Relaxed structures: Pm-3m ScPd3(111) on P63/mmc Mg(0001)

4 cells of ScPd3(111) on 13 of Mg(0001), with [01-1] along [7-5-20]; the film is strained by +1.0% and +1.0% in the plane and −0.5% along its normal. The learned potential PET-MAD placed the film on the substrate, for up to three pairs of terminations. DFT then relaxed up to 6 Å on each side of the interface, with the rest of the substrate held and the rest of the film rigid, and the same atoms of each slab alone.

The interface (65 Mg, 72 Pd and 24 Sc atoms), relaxed in r2SCAN+rVV10:
161
Lattice="-3.1418 10.8834 0 -7.8544 -8.1625 0 0 0 38.4" pbc="T T F"
Mg -7.854 -4.534 7.188
Mg -4.713 -4.534 7.188
Mg -9.425 -1.814 7.188
Mg -6.283 -1.814 7.188
Mg -3.142 -1.814 7.188
Mg -7.854 0.907 7.188
Mg -4.713 0.907 7.188
Mg -1.571 0.907 7.188
Mg -9.425 3.628 7.188
Mg -6.283 3.628 7.188
Mg -3.142 3.628 7.188
Mg -4.713 6.349 7.188
Mg -3.142 9.07 7.188
Mg -7.853 -6.35 9.804
Mg -6.282 -3.629 9.804
Mg -7.853 -0.908 9.804
Mg -4.711 -0.908 9.804
Mg -1.57 -0.908 9.804
Mg -9.424 1.813 9.804
Mg -6.282 1.813 9.804
Mg -3.14 1.813 9.804
Mg -7.853 4.534 9.804
Mg -4.711 4.534 9.804
Mg -1.57 4.534 9.804
Mg -6.282 7.254 9.804
Mg -3.14 7.254 9.804
Mg -7.854 -4.535 12.401
Mg -4.713 -4.535 12.401
Mg -9.425 -1.814 12.401
Mg -6.284 -1.814 12.401
Mg -3.142 -1.814 12.401
Mg -7.854 0.907 12.401
Mg -4.713 0.907 12.401
Mg -1.571 0.907 12.401
Mg -9.425 3.628 12.401
Mg -6.284 3.628 12.401
Mg -3.142 3.628 12.401
Mg -4.713 6.349 12.401
Mg -3.142 9.069 12.401
Mg -3.156 1.784 14.938
Mg -3.157 7.24 14.95
Mg -6.272 7.274 14.938
Mg -7.848 -6.414 14.989
Mg -6.335 -3.646 14.951
Mg -7.888 -0.929 14.953
Mg -4.787 -0.923 15.003
Mg -1.61 -0.942 14.994
Mg -9.427 1.803 14.952
Mg -6.299 1.835 15.007
Mg -7.848 4.512 14.967
Mg -1.561 4.494 15.003
Mg -4.705 4.562 15.006
Mg -4.686 -4.471 17.313
Mg -9.56 -1.854 17.532
Mg -7.878 0.776 17.526
Mg -1.634 0.796 17.544
Mg -3.106 3.481 17.542
Mg -3.064 9.035 17.518
Mg -4.722 0.955 17.556
Mg -7.848 -4.884 17.66
Mg -6.597 -2.016 17.686
Mg -3.367 -1.729 17.657
Mg -9.167 3.437 17.695
Mg -6.098 3.734 17.677
Mg -4.752 6.568 17.699
Pd -8.275 -1.197 19.741
Pd -3.528 0.01 19.75
Pd -9.251 1.426 19.723
Pd -1.709 2.237 19.745
Pd -4.509 2.705 19.738
Pd -3.188 7.457 19.739
Pd -6.944 -6.635 19.882
Pd -7.53 -3.876 19.927
Pd -2.791 -2.826 19.872
Pd -5.41 -1.996 19.889
Pd -7.311 3.382 19.884
Pd -5.274 5.322 19.857
Sc -4.851 -4.781 20.206
Sc -0.908 -0.662 20.168
Sc -6.354 0.691 20.173
Sc -2.474 4.838 20.173
Pd -6.433 -5.176 22.215
Pd -4.405 -3.148 22.209
Sc -7.152 -2.41 22.2
Pd -2.489 -1.132 22.173
Pd -5.17 -0.42 22.184
Pd -7.996 0.287 22.157
Pd -0.548 0.96 22.18
Sc -3.253 1.625 22.159
Pd -6 2.315 22.176
Sc -8.805 2.983 22.188
Pd -1.274 3.658 22.181
Pd -4.051 4.306 22.175
Pd -6.782 4.979 22.203
Pd -2.04 6.409 22.162
Sc -4.798 7.02 22.184
Pd -2.856 9.07 22.16
Sc -7.966 -5.636 24.454
Pd -6.003 -3.596 24.454
Pd -8.752 -2.916 24.454
Sc -4.039 -1.555 24.454
Pd -6.788 -0.875 24.454
Sc -9.537 -0.195 24.454
Pd -2.075 0.485 24.454
Pd -4.824 1.166 24.454
Pd -7.573 1.846 24.454
Pd -10.322 2.526 24.454
Pd -2.861 3.206 24.454
Sc -5.61 3.886 24.454
Pd -8.359 4.567 24.454
Pd -3.646 5.927 24.454
Pd -6.395 6.607 24.454
Pd -4.432 8.648 24.454
Pd -6.788 -6.77 26.732
Sc -4.824 -4.729 26.732
Pd -7.573 -4.049 26.732
Pd -2.861 -2.689 26.732
Pd -5.61 -2.009 26.732
Pd -8.359 -1.328 26.732
Sc -0.897 -0.648 26.732
Pd -3.646 0.032 26.732
Sc -6.395 0.712 26.732
Pd -9.144 1.392 26.732
Pd -1.683 2.073 26.732
Pd -4.432 2.753 26.732
Pd -7.181 3.433 26.732
Sc -2.468 4.793 26.732
Pd -5.217 5.474 26.732
Pd -3.253 7.514 26.732
Pd -6.396 -5.183 28.992
Pd -4.436 -3.144 28.992
Sc -7.186 -2.466 29.026
Pd -2.469 -1.101 28.992
Pd -5.223 -0.421 28.992
Pd -7.967 0.259 28.992
Pd -0.509 0.937 28.992
Sc -3.259 1.615 29.026
Pd -6.007 2.297 28.992
Sc -8.757 2.975 29.026
Pd -1.296 3.66 28.992
Pd -4.04 4.34 28.992
Pd -6.794 5.021 28.992
Pd -2.08 6.379 28.992
Sc -4.83 7.056 29.026
Pd -2.867 9.102 28.992
Sc -7.974 -5.636 31.15
Sc -4.047 -1.554 31.15
Sc -9.545 -0.194 31.15
Sc -5.618 3.887 31.15
Pd -6.023 -3.581 31.239
Pd -8.733 -2.911 31.239
Pd -6.8 -0.9 31.236
Pd -2.096 0.501 31.239
Pd -4.805 1.17 31.239
Pd -7.594 1.861 31.239
Pd -10.303 2.531 31.239
Pd -2.873 3.181 31.236
Pd -8.371 4.541 31.236
Pd -3.667 5.942 31.239
Pd -6.376 6.612 31.239
Pd -4.444 8.623 31.236

The strained slab of Pm-3m ScPd3(111) alone (72 Pd and 24 Sc atoms), relaxed in r2SCAN+rVV10:
96
Lattice="-3.1418 10.8834 0 -7.8544 -8.1625 0 0 0 25.6" pbc="T T F"
Pd -7.589 -4.086 7.15
Pd -3.662 -0.004 7.15
Pd -9.16 1.356 7.15
Pd -5.233 5.437 7.15
Pd -6.795 -6.816 7.15
Pd -2.867 -2.735 7.15
Pd -5.638 -2.048 7.15
Pd -8.365 -1.374 7.15
Pd -1.711 2.033 7.15
Pd -4.438 2.707 7.15
Pd -7.209 3.393 7.15
Pd -3.282 7.474 7.15
Sc -4.839 -4.762 7.25
Sc -0.912 -0.681 7.25
Sc -6.41 0.68 7.25
Sc -2.483 4.761 7.25
Pd -6.41 -5.226 9.393
Pd -4.448 -3.183 9.394
Sc -7.198 -2.505 9.372
Pd -2.482 -1.145 9.393
Pd -5.236 -0.463 9.393
Pd -7.981 0.216 9.393
Pd -0.521 0.898 9.394
Sc -3.27 1.576 9.372
Pd -6.019 2.259 9.394
Sc -8.768 2.937 9.372
Pd -1.309 3.618 9.393
Pd -4.053 4.297 9.393
Pd -6.807 4.979 9.393
Pd -2.092 6.34 9.394
Sc -4.841 7.018 9.372
Pd -2.88 9.06 9.393
Sc -7.983 -5.682 11.661
Pd -6.019 -3.641 11.661
Pd -8.768 -2.961 11.661
Sc -4.056 -1.6 11.661
Pd -6.805 -0.92 11.661
Sc -9.554 -0.24 11.661
Pd -2.092 0.44 11.661
Pd -4.841 1.12 11.661
Pd -7.59 1.801 11.661
Pd -10.339 2.481 11.661
Pd -2.878 3.161 11.661
Sc -5.627 3.841 11.661
Pd -8.376 4.521 11.661
Pd -3.663 5.882 11.661
Pd -6.412 6.562 11.661
Pd -4.448 8.603 11.661
Pd -6.805 -6.815 13.939
Sc -4.841 -4.775 13.939
Pd -7.59 -4.095 13.939
Pd -2.878 -2.734 13.939
Pd -5.627 -2.054 13.939
Pd -8.376 -1.374 13.939
Sc -0.914 -0.693 13.939
Pd -3.663 -0.013 13.939
Sc -6.412 0.667 13.939
Pd -9.161 1.347 13.939
Pd -1.699 2.027 13.939
Pd -4.448 2.708 13.939
Pd -7.197 3.388 13.939
Sc -2.485 4.748 13.939
Pd -5.234 5.428 13.939
Pd -3.27 7.469 13.939
Pd -6.413 -5.228 16.199
Pd -4.453 -3.189 16.199
Sc -7.203 -2.512 16.233
Pd -2.486 -1.146 16.199
Pd -5.24 -0.466 16.199
Pd -7.984 0.214 16.199
Pd -0.526 0.892 16.199
Sc -3.276 1.57 16.233
Pd -6.024 2.252 16.199
Sc -8.774 2.93 16.233
Pd -1.313 3.615 16.199
Pd -4.056 4.295 16.199
Pd -6.811 4.975 16.199
Pd -2.097 6.334 16.199
Sc -4.847 7.011 16.233
Pd -2.884 9.057 16.199
Sc -7.991 -5.681 18.357
Pd -6.04 -3.626 18.446
Pd -8.749 -2.956 18.445
Sc -4.064 -1.599 18.357
Pd -6.817 -0.946 18.443
Sc -9.562 -0.239 18.357
Pd -2.113 0.455 18.446
Pd -4.822 1.125 18.445
Pd -7.611 1.816 18.446
Pd -10.32 2.486 18.445
Pd -2.89 3.136 18.443
Sc -5.634 3.842 18.357
Pd -8.388 4.496 18.443
Pd -3.683 5.897 18.446
Pd -6.393 6.567 18.445
Pd -4.461 8.577 18.443
